Relaxed point defects in Cu6GeMoS8 (F-43m)

Each is one defect in a periodic cell, named by the atoms that it adds and removes. Nearby atoms may have rearranged, and its site needn't be the most stable one. Unless it was free, the lattice is the bulk crystal's, which may come from another functional.

One S vacancy (Cu24Ge4Mo4S31), relaxed in r2SCAN:
63
Lattice="0 0 -10.5018 10.5018 0 0 0 -10.5018 0" pbc="T T T"
Cu 7.84 -10.494 -10.494
Cu 7.886 -5.275 -10.487
Cu 0.008 -2.662 -10.494
Cu 5.227 -2.616 -10.487
Cu 5.275 -7.794 -10.419
Cu 2.708 -5.226 -10.419
S 6.555 -3.947 -9.183
S 9.141 -1.361 -9.218
S 6.607 -9.149 -9.149
S 3.901 -6.6 -9.099
S 9.245 -6.524 -9.132
S 1.352 -3.895 -9.149
S 3.978 -1.257 -9.132
Ge 2.388 -8.113 -8.113
Mo 7.933 -7.869 -7.869
Cu 5.233 -5.269 -7.866
Ge 7.846 -2.655 -7.884
Mo 2.633 -2.569 -7.869
Cu 5.275 -10.419 -7.794
Cu 0.083 -5.226 -7.794
Cu 10.187 -0.314 -7.586
S 3.901 -9.099 -6.6
S 1.403 -6.6 -6.6
S 6.601 -6.598 -6.598
S 3.904 -3.901 -6.598
S 9.175 -3.917 -6.58
S 6.585 -1.327 -6.58
S 9.245 -9.132 -6.524
S 1.37 -1.257 -6.524
Cu 7.886 -10.487 -5.275
Cu 5.233 -7.866 -5.269
Cu 2.636 -5.269 -5.269
Cu 7.895 -5.256 -5.256
Cu 0.014 -2.616 -5.275
Cu 5.245 -2.606 -5.256
Cu 2.708 -10.419 -5.226
Cu 0.083 -7.794 -5.226
S 6.555 -9.183 -3.947
S 1.352 -9.149 -3.895
S 3.904 -6.598 -3.901
S 9.175 -6.58 -3.917
S 1.319 -3.947 -3.947
S 6.572 -3.93 -3.93
S 3.922 -1.327 -3.917
S 9.166 -1.336 -3.937
Cu 0.008 -10.494 -2.662
Ge 7.846 -7.884 -2.655
Ge 2.617 -2.655 -2.655
Cu 5.227 -10.487 -2.616
Mo 2.633 -7.869 -2.569
Cu 0.014 -5.275 -2.616
Cu 5.245 -5.256 -2.606
Mo 7.874 -2.628 -2.628
S 9.141 -9.218 -1.361
S 1.284 -1.361 -1.361
S 3.978 -9.132 -1.257
S 6.585 -6.58 -1.327
S 1.37 -6.524 -1.257
S 3.922 -3.917 -1.327
S 9.166 -3.937 -1.336
S 6.565 -1.336 -1.336
Cu 10.187 -7.586 -0.314
Cu 2.916 -0.314 -0.314
